Relaxed structures from a DFT study of interstitial N in a stack of amorphous HfO2 between Pt(111) electrodes

They can include metastable forms and reference structures, such as a clean host or a free molecule. Learned potentials proposed many of the starting structures, and made any amorphous part.

A periodic cell (Hf46NO92Pt75), relaxed in r2SCAN:
214
Lattice="10.0476 0 0 0.3865 10.0402 0 -0.5314 -0.224 28.2501" pbc="T T T"
Pt 9.013 7.314 0.007
Pt 7.046 9.315 0.01
Pt 4.562 1.189 0.126
Pt 5.376 3.793 0.093
Pt 3.554 5.847 0.143
Pt 6.247 6.422 0.071
Pt 8.954 1.475 2.206
Pt 7.035 3.513 2.231
Pt 9.76 4.15 2.168
Pt 5.843 8.152 2.233
Pt 3.47 0.088 2.346
Pt 6.237 0.839 2.257
Pt 1.558 2.102 2.304
Pt 7.805 6.149 2.252
Pt 0.463 6.795 2.305
Pt 3.121 7.501 2.346
Pt 8.538 8.844 2.255
Pt 1.186 9.469 2.32
Pt 4.246 2.802 2.385
Pt 2.358 4.791 2.356
Pt 5.059 5.479 2.396
Pt 7.809 0.35 4.496
Pt 5.874 2.362 4.499
Pt 8.586 3.043 4.46
Pt 6.655 5.036 4.509
Pt 7.403 7.701 4.511
Pt 5.462 9.708 4.487
Pt 0.423 1.067 4.571
Pt 3.111 1.722 4.583
Pt 1.187 3.78 4.575
Pt 3.886 4.429 4.622
Pt 9.341 5.714 4.558
Pt 4.664 7.087 4.594
Pt 10.082 8.396 4.59
Pt 2.687 9.066 4.636
Pt 1.942 6.434 4.684
Pt 4.734 1.242 6.701
Pt 7.462 1.929 6.729
Pt 5.523 3.921 6.725
Pt 7.06 9.293 6.739
Pt 1.978 0.639 6.846
Pt 2.756 3.332 6.825
Pt 8.202 4.624 6.79
Pt 6.252 6.606 6.761
Pt 8.964 7.323 6.824
Pt 4.325 8.651 6.836
Pt 9.35 -0.027 6.871
Pt 0.064 2.671 6.853
Pt 3.54 6.002 6.912
Pt 0.816 5.323 7.009
Pt 1.562 8.014 7.032
Pt 6.297 0.843 9.008
Pt 4.381 2.782 8.962
Pt 5.162 5.423 9.044
Pt 7.833 6.095 9.05
Pt 3.615 0.246 9.072
Pt 1.685 2.283 9.138
Pt 7.088 3.432 9.084
Pt 5.836 8.23 9.084
Pt 8.99 1.576 9.236
Pt 2.399 4.933 9.191
Pt 3.17 7.65 9.186
Pt 8.715 9.027 9.236
Pt 9.73 4.176 9.303
Pt 0.419 6.942 9.316
Pt 1.31 9.74 9.29
N 7.468 7.731 10.062
O 5.299 4.764 11.074
O 2.799 5.032 11.206
O 9.278 4.287 11.349
O 3.224 7.814 11.257
O 0.922 0.126 11.374
Hf 3.85 3.152 11.525
O 10 6.837 11.47
Hf 4.85 6.72 11.681
Hf 8.981 0.836 11.864
Hf 7.181 4.121 11.868
O 3.737 1.037 11.973
Hf 1.381 8.199 12.045
O 7.138 0.002 12.15
Hf 0.974 4.939 12.235
Hf 7.919 7.991 12.22
O 5.801 8.386 12.234
O 6.973 6.108 12.403
O 7.97 2.401 12.582
O 5.445 2.987 12.746
O 2.176 3.156 12.667
O 9.636 9.004 12.99
Hf 5.262 0.208 13.153
O 0.125 1.672 13.303
O 1.822 6.537 13.291
Hf 2.094 1.173 13.383
O 4.6 6.413 13.626
O 2.207 9.09 13.688
O 0.08 4.483 14.008
O 7.251 4.231 14.062
O 7.741 7.736 14.237
O 3.974 1.57 14.393
Hf 8.836 2.804 14.456
Hf 3.206 7.529 14.647
O 4.629 9.12 14.57
O 6.411 0.904 14.743
Hf 6.501 6.103 14.658
Hf 5.572 2.877 14.861
Hf 9.358 8.848 15.181
O 8.92 0.932 15.399
O 1.838 1.216 15.408
O 0.323 7.174 15.492
O 5.05 4.6 15.621
Hf 0.788 5.338 15.775
O 2.703 5.8 15.839
Hf 3.663 0.264 16.19
O 7.329 2.897 16.165
O 9.829 3.388 16.214
O 5.396 7.025 16.174
O 7.729 5.997 16.32
O 3.101 8.382 16.492
O 7.969 8.903 16.61
O 4.925 1.897 16.687
Hf 7.008 0.847 16.844
O 0.509 9.365 16.807
Hf 0.426 1.4 16.921
Hf 4.22 5.665 17.264
Hf 8.254 4.407 17.425
O 5.733 9.545 17.548
O 0.232 5.265 17.75
Hf 6.764 7.626 17.665
O 2.133 0.491 17.762
O 8.718 1.253 17.944
Hf 1.749 8.42 18.028
O 6.031 4.427 18.108
O 3.253 4.036 18.165
Hf 4.821 2.793 18.52
O 0.93 2.699 18.629
O 2.536 6.481 18.598
O 5.095 6.847 18.777
O 6.546 1.614 18.865
O 7.809 6.173 18.912
O 4.069 1.129 19.343
O 8.339 3.743 19.27
Hf 1.456 4.622 19.364
O 0.334 7.976 19.546
O 7.399 8.565 19.474
Hf 2.11 1.33 19.688
O 2.79 8.911 19.703
Hf 8.599 1.817 19.922
Hf 5.745 0.054 20.032
O 0.239 0.516 19.966
Hf 6.618 4.743 20.145
Hf 3.726 7.129 20.325
O 4.961 3.583 20.394
Hf 8.74 7.283 20.44
O 2.31 3.042 20.795
O 0.108 5.386 20.864
O 2.633 5.483 21.016
O 7.433 0.694 21.111
O 5.079 8.571 21.206
Hf 1.249 9.049 21.229
O 7.344 3.258 21.383
O 5.116 5.877 21.355
O 9.732 2.527 21.539
O 7.675 5.828 21.558
O 2.319 0.541 21.657
O 5.041 1.067 21.694
Hf 3.804 3.986 22.049
O 0.026 7.696 22.107
O 2.638 7.77 22.1
O 7.768 8.325 22.228
Hf 8.955 4.256 22.353
Hf 6.205 7.157 22.476
Hf 6.641 1.816 22.745
Hf 1.351 6.136 22.715
O 0.1 0.086 22.801
Hf 1.161 1.916 22.773
Hf 3.89 -0.144 22.881
O 0.956 4.079 23.063
O 5.495 3.564 23.255
O 3.006 2.587 23.359
O 3.039 5.254 23.721
O 9.394 5.768 23.676
Hf 9.168 8.853 23.744
O 5.167 8.297 23.821
O 8.044 3.174 23.923
O 7.806 0.612 23.966
O 5.163 0.912 24.09
O 6.312 6.039 24.116
O 2.497 0.028 24.361
O 0.885 7.562 24.595
O 0.69 2.303 24.782
Hf 2.3 3.792 24.938
Hf 6.154 4.275 25.084
O 8.057 7.753 25.154
Hf 8.878 1.733 25.35
O -0.36 -0.143 25.486
Hf 9.37 6.179 25.601
Hf 5.853 7.621 25.582
Hf 1.926 8.961 25.642
O 4.26 3.299 25.69
Hf 5.044 1.332 25.976
O 6.812 2.25 26.023
O 0.974 4.987 25.973
O 7.97 4.763 26.056
O 3.787 8.141 26.173
O 6.24 9.501 26.286
O 5.415 5.798 26.359
Pt -0.408 2.281 28.027
Pt 7.873 4.452 28.126
Pt 0.484 4.969 28.112
Pt 1.448 0.293 28.156
Pt 6.982 1.814 28.204
Pt 2.196 2.919 28.214
Pt 1.061 7.676 28.173
Pt 3.731 8.287 28.225
Pt 9.247 9.705 28.209

A periodic cell (Hf46NO92Pt75), relaxed in r2SCAN:
214
Lattice="10.0476 0 0 0.3865 10.0402 0 -0.5314 -0.224 28.2501" pbc="T T T"
Pt 9.018 7.321 0.024
Pt 7.053 9.319 0.033
Pt 9.779 9.938 -0.001
Pt 4.561 1.183 0.13
Pt 5.377 3.786 0.095
Pt 3.556 5.848 0.145
Pt 6.251 6.417 0.078
Pt 8.929 1.488 2.231
Pt 7.015 3.519 2.247
Pt 9.742 4.166 2.152
Pt 5.842 8.153 2.249
Pt 6.224 0.841 2.278
Pt 1.533 2.102 2.308
Pt 2.343 4.794 2.348
Pt 7.799 6.153 2.26
Pt 0.46 6.806 2.317
Pt 8.531 8.85 2.286
Pt 3.462 0.083 2.353
Pt 4.227 2.798 2.385
Pt 5.052 5.474 2.4
Pt 3.122 7.499 2.358
Pt 1.179 9.466 2.363
Pt 7.776 0.347 4.539
Pt 5.848 2.365 4.504
Pt 8.558 3.071 4.473
Pt 6.641 5.055 4.527
Pt 7.388 7.706 4.542
Pt 5.449 9.703 4.508
Pt 0.384 1.07 4.575
Pt 3.076 1.724 4.578
Pt 1.151 3.792 4.554
Pt 3.85 4.425 4.612
Pt 9.32 5.734 4.577
Pt 4.659 7.074 4.602
Pt 10.056 8.397 4.637
Pt 1.919 6.439 4.692
Pt 2.671 9.062 4.661
Pt 4.708 1.235 6.702
Pt 7.418 1.937 6.749
Pt 5.488 3.934 6.703
Pt 1.948 0.634 6.845
Pt 0.021 2.679 6.832
Pt 2.719 3.335 6.819
Pt 8.162 4.644 6.829
Pt 6.23 6.638 6.803
Pt 4.29 8.649 6.825
Pt 7.047 9.329 6.825
Pt 9.327 -0.017 6.902
Pt 3.501 6.01 6.903
Pt 8.922 7.345 6.876
Pt 0.769 5.322 7.019
Pt 1.513 8.004 7.079
Pt 4.263 2.835 8.908
Pt 3.57 0.217 9.05
Pt 5.185 5.498 9.022
Pt 1.599 2.264 9.096
Pt 7.115 3.53 9.055
Pt 7.805 6.289 9.146
Pt 5.896 8.231 9.111
Pt 6.284 0.766 9.155
Pt 8.973 1.54 9.215
Pt 2.351 4.95 9.186
Pt 3.174 7.65 9.189
Pt 9.696 4.248 9.323
Pt 1.235 9.69 9.318
Pt 0.387 6.971 9.386
Pt 8.563 8.922 9.378
N 5.838 2.4 10.128
O 5.294 4.789 11.021
O 2.801 5.016 11.19
O 3.237 7.829 11.254
O 0.945 0.133 11.389
O 9.273 4.255 11.377
Hf 3.902 3.156 11.542
O 9.985 6.814 11.514
Hf 4.851 6.714 11.646
Hf 8.981 0.82 11.864
Hf 7.141 4.096 11.878
O 3.808 1.056 11.975
Hf 1.391 8.193 12.047
Hf 7.958 7.957 12.141
O 5.859 8.376 12.085
O 7.173 -0.031 12.236
Hf 0.987 4.913 12.23
O 6.997 6.106 12.335
O 7.911 2.368 12.591
O 2.204 3.141 12.658
O 5.373 3.219 12.881
O 9.665 8.988 12.978
Hf 5.287 0.153 13.168
O 0.127 1.691 13.273
O 1.853 6.525 13.273
Hf 2.107 1.172 13.362
O 4.647 6.435 13.608
O 2.241 9.084 13.68
O 0.13 4.464 14.015
O 7.326 4.27 14.069
O 7.768 7.731 14.164
O 3.995 1.525 14.388
Hf 8.853 2.811 14.44
O 4.673 9.067 14.546
Hf 6.526 6.11 14.647
Hf 3.222 7.504 14.632
O 6.407 0.894 14.756
Hf 5.57 2.879 14.902
Hf 9.377 8.847 15.156
O 8.933 0.933 15.382
O 1.841 1.224 15.383
O 0.338 7.169 15.469
O 5.08 4.617 15.637
Hf 0.802 5.334 15.778
O 2.72 5.789 15.834
Hf 3.687 0.244 16.174
O 7.332 2.891 16.168
O 9.823 3.39 16.215
O 5.419 7.024 16.17
O 7.748 6.017 16.318
O 3.114 8.374 16.474
O 7.984 8.893 16.58
O 4.899 1.905 16.697
Hf 7.024 0.838 16.837
O 0.528 9.362 16.785
Hf 0.441 1.4 16.904
Hf 4.238 5.671 17.266
Hf 8.259 4.412 17.419
O 5.742 9.547 17.497
O 2.156 0.49 17.744
O 0.243 5.266 17.75
Hf 6.78 7.628 17.654
O 8.737 1.238 17.935
Hf 1.764 8.422 18.017
O 6.043 4.429 18.114
O 3.272 4.045 18.173
Hf 4.833 2.792 18.53
O 0.952 2.697 18.615
O 2.547 6.487 18.594
O 5.106 6.864 18.77
O 6.559 1.605 18.857
O 7.819 6.176 18.913
O 8.352 3.74 19.259
O 4.089 1.121 19.351
Hf 1.471 4.62 19.361
O 0.344 7.983 19.537
O 7.413 8.578 19.46
Hf 2.127 1.326 19.677
O 2.801 8.916 19.695
Hf 8.616 1.816 19.912
O 0.255 0.519 19.957
Hf 5.765 0.06 20.052
Hf 6.634 4.745 20.148
Hf 3.739 7.134 20.321
O 4.98 3.582 20.402
Hf 8.751 7.289 20.434
O 2.327 3.039 20.786
O 0.123 5.392 20.859
O 2.65 5.483 21.01
O 7.451 0.705 21.114
O 5.089 8.578 21.208
Hf 1.26 9.052 21.223
O 5.133 5.885 21.347
O 7.36 3.264 21.383
O -0.297 2.536 21.521
O 7.691 5.833 21.559
O 2.333 0.542 21.652
O 5.06 1.074 21.705
Hf 3.815 3.987 22.049
O 0.037 7.7 22.102
O 2.646 7.769 22.091
O 7.777 8.331 22.218
Hf 8.97 4.259 22.35
Hf 6.217 7.162 22.477
Hf 1.363 6.14 22.71
O 0.105 0.095 22.786
Hf 6.657 1.827 22.755
Hf 1.172 1.919 22.762
Hf 3.901 -0.132 22.89
O 0.972 4.081 23.055
O 5.51 3.572 23.261
O 3.019 2.585 23.353
O 3.052 5.255 23.716
O 9.409 5.77 23.674
Hf 9.182 8.859 23.741
O 5.18 8.307 23.822
O 8.074 3.168 23.916
O 7.812 0.611 23.971
O 5.172 0.922 24.103
O 6.316 6.047 24.119
O 2.501 0.025 24.36
O 0.899 7.565 24.593
O 0.709 2.306 24.774
Hf 2.308 3.793 24.934
Hf 6.152 4.288 25.095
O 8.07 7.758 25.151
Hf 8.896 1.735 25.347
O -0.34 -0.138 25.47
Hf 9.379 6.184 25.599
Hf 5.86 7.63 25.586
Hf 1.933 8.963 25.647
O 4.264 3.301 25.696
Hf 5.065 1.336 25.991
O 6.828 2.262 26.024
O 7.97 4.779 26.046
O 0.986 4.991 25.967
O 3.799 8.15 26.18
O 6.254 9.503 26.302
O 5.412 5.809 26.363
Pt -0.405 2.278 28.019
Pt 7.887 4.463 28.119
Pt 0.49 4.963 28.107
Pt 1.443 0.288 28.168
Pt 6.995 1.831 28.213
Pt 2.198 2.912 28.222
Pt 1.062 7.681 28.188
Pt 3.737 8.286 28.234

A periodic cell (Hf46NO92Pt75), relaxed in r2SCAN:
214
Lattice="10.0476 0 0 0.3865 10.0402 0 -0.5314 -0.224 28.2501" pbc="T T T"
Pt 6.201 6.419 0.05
Pt 8.968 7.325 0.016
Pt 7.005 9.322 0.029
Pt 9.731 9.926 -0.001
Pt 4.502 1.166 0.083
Pt 3.509 5.844 0.088
Pt 6.166 0.876 2.247
Pt 8.869 1.517 2.223
Pt 6.953 3.567 2.167
Pt 9.689 4.187 2.158
Pt 7.748 6.201 2.235
Pt 5.785 8.188 2.224
Pt 3.411 0.112 2.331
Pt 1.485 2.126 2.285
Pt 4.181 2.826 2.323
Pt 2.288 4.815 2.297
Pt 5 5.501 2.328
Pt 0.398 6.84 2.317
Pt 3.065 7.522 2.305
Pt 8.48 8.885 2.292
Pt 1.128 9.497 2.351
Pt 8.465 3.131 4.439
Pt 7.717 0.424 4.522
Pt 3.033 1.767 4.537
Pt 5.784 2.432 4.462
Pt 1.084 3.84 4.52
Pt 3.805 4.48 4.538
Pt 6.573 5.115 4.467
Pt 4.599 7.125 4.538
Pt 7.333 7.779 4.522
Pt 5.384 9.759 4.49
Pt 0.324 1.131 4.555
Pt 9.245 5.799 4.561
Pt 1.858 6.485 4.627
Pt 10.002 8.461 4.641
Pt 2.622 9.101 4.635
Pt 4.625 1.315 6.692
Pt 7.33 2.037 6.73
Pt 2.644 3.384 6.727
Pt 5.419 4.029 6.67
Pt 6.17 6.731 6.726
Pt 1.884 0.699 6.799
Pt 9.969 2.749 6.799
Pt 8.071 4.737 6.79
Pt 3.415 6.065 6.813
Pt 4.223 8.713 6.824
Pt 6.972 9.398 6.766
Pt 9.254 0.058 6.886
Pt 0.682 5.401 6.935
Pt 8.855 7.428 6.904
Pt 1.467 8.065 7.032
Pt 4.365 3.032 8.881
Pt 6.201 0.92 9.028
Pt 1.353 2.363 9.032
Pt 2.283 4.988 9.041
Pt 5.086 5.648 8.968
Pt 3.504 0.246 9.076
Pt 6.948 3.597 9.107
Pt 7.681 6.356 9.141
Pt 5.825 8.328 9.09
Pt 8.793 1.614 9.223
Pt 9.534 4.327 9.233
Pt 3.102 7.67 9.168
Pt 1.108 9.711 9.232
Pt 0.285 7.007 9.342
Pt 8.455 9.005 9.352
N 3.042 1.959 9.893
O 2.528 4.679 11.018
O 3.245 7.631 11.242
O 0.895 0.038 11.284
O 9.257 4.31 11.29
O 5.139 4.64 11.523
O 10.02 6.83 11.492
Hf 4.991 6.697 11.628
Hf 3.822 3.029 11.664
Hf 9.042 0.806 11.865
Hf 7.131 4.038 11.878
Hf 1.443 8.165 12.049
O 3.69 0.897 12.143
O 5.916 8.409 12.1
O 7.233 0.008 12.238
Hf 0.934 4.929 12.243
Hf 7.989 7.974 12.17
O 7.074 6.098 12.259
O 8.107 2.423 12.573
O 5.562 2.559 12.752
O 2.297 3.18 12.931
O 9.698 8.963 13
Hf 5.343 0.245 13.176
O 0.195 1.62 13.322
O 1.876 6.474 13.284
Hf 2.15 1.146 13.527
O 4.715 6.509 13.623
O 2.243 9.049 13.695
O 7.19 4.204 14.026
O 0.034 4.459 14.013
O 7.787 7.701 14.173
O 4.02 1.558 14.526
Hf 8.866 2.766 14.472
Hf 3.275 7.517 14.647
O 4.686 9.125 14.595
Hf 6.533 6.09 14.667
O 6.489 0.88 14.808
Hf 5.616 2.839 14.893
Hf 9.401 8.819 15.176
O 8.986 0.907 15.425
O 1.894 1.147 15.506
O 0.339 7.13 15.473
O 5.076 4.584 15.618
Hf 0.84 5.305 15.755
O 2.751 5.796 15.842
O 7.4 2.895 16.171
O -0.146 3.349 16.222
O 5.452 7.003 16.194
Hf 3.743 0.224 16.252
O 7.776 5.969 16.311
O 3.162 8.354 16.509
O 7.993 8.868 16.59
O 5.026 1.867 16.739
O 0.544 9.315 16.818
Hf 7.062 0.822 16.872
Hf 0.46 1.367 16.963
Hf 4.261 5.643 17.271
Hf 8.322 4.396 17.433
O 5.79 9.517 17.608
O 0.289 5.249 17.738
Hf 6.82 7.593 17.685
O 2.16 0.443 17.814
O 8.759 1.209 17.978
Hf 1.801 8.397 18.039
O 6.077 4.41 18.116
O 3.298 4.014 18.172
Hf 4.868 2.781 18.548
O 2.586 6.456 18.614
O 0.971 2.686 18.652
O 5.147 6.818 18.797
O 6.596 1.605 18.901
O 7.869 6.151 18.912
O 4.109 1.111 19.349
O 8.383 3.722 19.275
Hf 1.499 4.613 19.376
O 7.461 8.543 19.483
O 0.387 7.959 19.557
Hf 2.153 1.323 19.712
O 2.838 8.881 19.729
Hf 5.793 0.031 20.032
O 0.283 0.505 19.988
Hf 8.64 1.802 19.951
Hf 6.663 4.726 20.149
Hf 3.773 7.11 20.34
O 5.006 3.572 20.418
Hf 8.796 7.262 20.45
O 2.36 3.042 20.811
O 0.144 5.37 20.864
O 2.665 5.483 21.04
O 7.476 0.674 21.131
O 5.13 8.549 21.209
Hf 1.298 9.035 21.238
O 7.389 3.244 21.393
O 5.155 5.856 21.377
O -0.269 2.518 21.561
O 7.716 5.813 21.56
O 2.361 0.537 21.669
O 5.08 1.042 21.695
Hf 3.84 3.988 22.067
O 0.076 7.684 22.113
O 2.693 7.771 22.131
O 7.818 8.307 22.228
Hf 8.998 4.247 22.368
Hf 6.254 7.141 22.479
Hf 6.672 1.802 22.75
Hf 1.395 6.135 22.745
O 0.14 0.078 22.805
Hf 1.206 1.905 22.796
Hf 3.926 -0.171 22.876
O 0.995 4.079 23.081
O 5.529 3.55 23.271
O 3.043 2.594 23.387
O 3.076 5.254 23.75
O 9.425 5.77 23.682
Hf 9.207 8.853 23.741
O 5.211 8.282 23.821
O 8.084 3.165 23.933
O 7.832 0.602 23.969
O 5.189 0.899 24.087
O 6.364 6.027 24.118
O 2.53 0.032 24.356
O 0.92 7.558 24.6
O 0.726 2.299 24.795
Hf 2.323 3.79 24.962
Hf 6.185 4.268 25.09
O 8.082 7.762 25.157
Hf 8.907 1.725 25.353
O -0.324 -0.144 25.471
Hf 9.388 6.19 25.606
Hf 5.892 7.613 25.578
Hf 1.956 8.966 25.638
O 4.299 3.305 25.733
Hf 5.066 1.308 25.97
O 6.833 2.238 26.017
O 0.977 4.984 25.968
O 7.985 4.779 26.058
O 3.809 8.141 26.159
O 5.415 5.799 26.336
O 6.262 9.492 26.294
Pt 9.591 2.271 28.025
Pt 1.391 0.273 28.149
Pt 7.833 4.464 28.118
Pt 0.45 4.944 28.093
Pt 6.951 1.824 28.193
Pt 2.142 2.892 28.164
Pt 4.777 3.543 28.247
Pt 1.007 7.665 28.163
Pt 3.691 8.273 28.206

A periodic cell (Hf46NO92Pt75), relaxed in r2SCAN:
214
Lattice="10.0476 0 0 0.3865 10.0402 0 -0.5314 -0.224 28.2501" pbc="T T T"
Pt 8.99 7.306 0.009
Pt 7.025 9.307 0.011
Pt 4.541 1.179 0.105
Pt 5.355 3.782 0.064
Pt 3.534 5.839 0.12
Pt 6.225 6.415 0.064
Pt 6.216 0.841 2.245
Pt 8.924 1.479 2.208
Pt 7.004 3.519 2.219
Pt 9.729 4.152 2.156
Pt 5.826 8.145 2.218
Pt 3.451 0.079 2.32
Pt 1.529 2.095 2.286
Pt 2.329 4.788 2.331
Pt 7.782 6.151 2.254
Pt 0.434 6.794 2.31
Pt 3.099 7.49 2.318
Pt 8.515 8.842 2.267
Pt 1.165 9.459 2.324
Pt 4.216 2.799 2.356
Pt 5.036 5.47 2.379
Pt 7.771 0.356 4.5
Pt 3.07 1.724 4.55
Pt 5.834 2.371 4.475
Pt 8.544 3.061 4.453
Pt 1.14 3.782 4.541
Pt 6.62 5.046 4.511
Pt 7.389 7.697 4.528
Pt 5.445 9.707 4.46
Pt 0.375 1.072 4.555
Pt 3.841 4.428 4.593
Pt 9.31 5.724 4.577
Pt 4.647 7.084 4.562
Pt 10.049 8.4 4.601
Pt 2.665 9.076 4.604
Pt 1.914 6.44 4.664
Pt 4.668 1.249 6.668
Pt 7.399 1.946 6.717
Pt 5.451 3.917 6.707
Pt 7.005 9.31 6.727
Pt 1.926 0.66 6.816
Pt 0.006 2.683 6.834
Pt 2.69 3.342 6.79
Pt 8.14 4.63 6.79
Pt 6.196 6.621 6.761
Pt 4.259 8.662 6.774
Pt 9.303 0.003 6.862
Pt 3.491 6.007 6.879
Pt 8.937 7.327 6.876
Pt 0.778 5.325 6.99
Pt 1.524 8.034 6.992
Pt 4.269 2.781 8.936
Pt 3.54 0.227 9.043
Pt 6.171 0.895 9.007
Pt 5.042 5.425 9.034
Pt 1.594 2.291 9.111
Pt 7 3.447 9.064
Pt 7.613 6.122 9.07
Pt 3.119 7.643 9.141
Pt 5.806 8.248 9.052
Pt 8.911 1.605 9.239
Pt 2.324 4.95 9.188
Pt 8.46 9.119 9.187
Pt 9.649 4.21 9.28
Pt 1.213 9.737 9.256
Pt 0.285 6.966 9.351
N 8.531 7.439 10.142
O 5.333 4.703 11.088
O 2.882 5.016 11.211
O 3.244 7.81 11.224
O 9.312 4.328 11.349
O 0.921 0.088 11.353
O 0.459 6.655 11.385
Hf 3.902 3.115 11.515
Hf 4.835 6.665 11.628
Hf 7.241 4.117 11.845
Hf 9.009 0.819 11.854
O 3.724 1.006 11.972
Hf 1.48 8.207 12.113
O 5.782 8.41 12.098
O 7.14 0.046 12.184
Hf 7.806 8.032 12.211
Hf 1.074 4.9 12.266
O 6.98 6.124 12.354
O 8.039 2.414 12.566
O 5.499 2.875 12.729
O 2.243 3.131 12.682
O 9.627 8.915 12.91
Hf 5.265 0.251 13.142
O 0.151 1.635 13.301
Hf 2.119 1.175 13.408
O 1.896 6.501 13.417
O 4.656 6.418 13.596
O 2.243 9.086 13.764
O 7.26 4.235 14.035
O 0.103 4.454 14.011
O 7.715 7.752 14.21
O 3.997 1.57 14.399
Hf 8.855 2.798 14.455
Hf 6.504 6.094 14.647
O 4.687 9.13 14.556
O 6.441 0.923 14.743
Hf 3.299 7.506 14.689
Hf 5.599 2.877 14.855
Hf 9.368 8.838 15.162
O 8.94 0.929 15.391
O 1.865 1.255 15.423
O 0.243 7.133 15.507
O 5.067 4.604 15.604
Hf 0.823 5.332 15.754
O 2.732 5.818 15.887
O 5.369 7.029 16.144
Hf 3.692 0.265 16.194
O 7.357 2.912 16.159
O 9.85 3.389 16.216
O 7.697 6.013 16.325
O 3.135 8.405 16.506
O 7.985 8.902 16.589
O 4.947 1.909 16.684
Hf 7.028 0.85 16.834
O 0.539 9.353 16.771
Hf 0.441 1.4 16.921
Hf 4.248 5.642 17.287
Hf 8.285 4.43 17.419
O 5.747 9.55 17.51
Hf 6.767 7.629 17.646
O 0.249 5.266 17.738
O 2.142 0.495 17.764
O 8.734 1.228 17.94
Hf 1.765 8.418 18.023
O 6.022 4.43 18.107
O 3.261 4.019 18.168
Hf 4.833 2.779 18.528
O 0.927 2.699 18.638
O 2.555 6.477 18.608
O 5.11 6.861 18.767
O 6.56 1.605 18.859
O 7.82 6.168 18.901
O 8.334 3.732 19.247
O 4.083 1.112 19.34
Hf 1.466 4.623 19.366
O 0.344 7.976 19.533
O 7.411 8.564 19.45
Hf 2.121 1.332 19.687
O 2.801 8.91 19.701
Hf 8.617 1.815 19.914
Hf 5.765 0.05 20.038
O 0.253 0.512 19.959
Hf 6.629 4.737 20.14
Hf 3.735 7.13 20.327
O 4.975 3.576 20.399
Hf 8.752 7.279 20.427
O 2.328 3.044 20.79
O 0.111 5.382 20.847
O 2.64 5.487 21.023
O 7.45 0.695 21.106
O 5.093 8.568 21.199
Hf 1.26 9.048 21.222
O 5.127 5.876 21.346
O 7.361 3.256 21.375
O -0.298 2.53 21.527
O 7.686 5.825 21.549
O 2.329 0.543 21.652
O 5.056 1.061 21.692
Hf 3.811 3.989 22.05
O 0.038 7.692 22.095
O 2.653 7.775 22.1
O 7.779 8.323 22.205
Hf 8.969 4.256 22.349
Hf 6.219 7.154 22.469
Hf 6.652 1.818 22.742
Hf 1.362 6.141 22.727
O 0.106 0.088 22.787
Hf 1.171 1.916 22.77
Hf 3.898 -0.148 22.877
O 0.967 4.082 23.056
O 5.506 3.563 23.252
O 3.014 2.59 23.359
O 3.048 5.255 23.727
O 9.4 5.77 23.67
Hf 9.177 8.853 23.731
O 5.18 8.296 23.811
O 8.064 3.166 23.913
O 7.808 0.606 23.957
O 5.168 0.913 24.084
O 6.319 6.036 24.108
O 2.502 0.028 24.352
O 0.898 7.558 24.581
O 0.701 2.302 24.775
Hf 2.305 3.789 24.942
Hf 6.155 4.276 25.084
O 8.061 7.755 25.138
Hf 8.886 1.728 25.341
O -0.35 -0.146 25.461
Hf 9.369 6.182 25.598
Hf 5.859 7.618 25.573
Hf 1.931 8.961 25.633
O 4.268 3.297 25.693
Hf 5.054 1.324 25.971
O 6.819 2.25 26.01
O 7.967 4.77 26.046
O 0.968 4.984 25.96
O 3.791 8.137 26.155
O 5.411 5.797 26.348
O 6.246 9.495 26.281
Pt -0.428 2.269 28.015
Pt 1.425 0.28 28.145
Pt 7.857 4.446 28.118
Pt 0.466 4.954 28.099
Pt 6.969 1.808 28.198
Pt 2.175 2.906 28.187
Pt 1.031 7.664 28.157
Pt 3.71 8.276 28.204
Pt 9.227 9.694 28.222
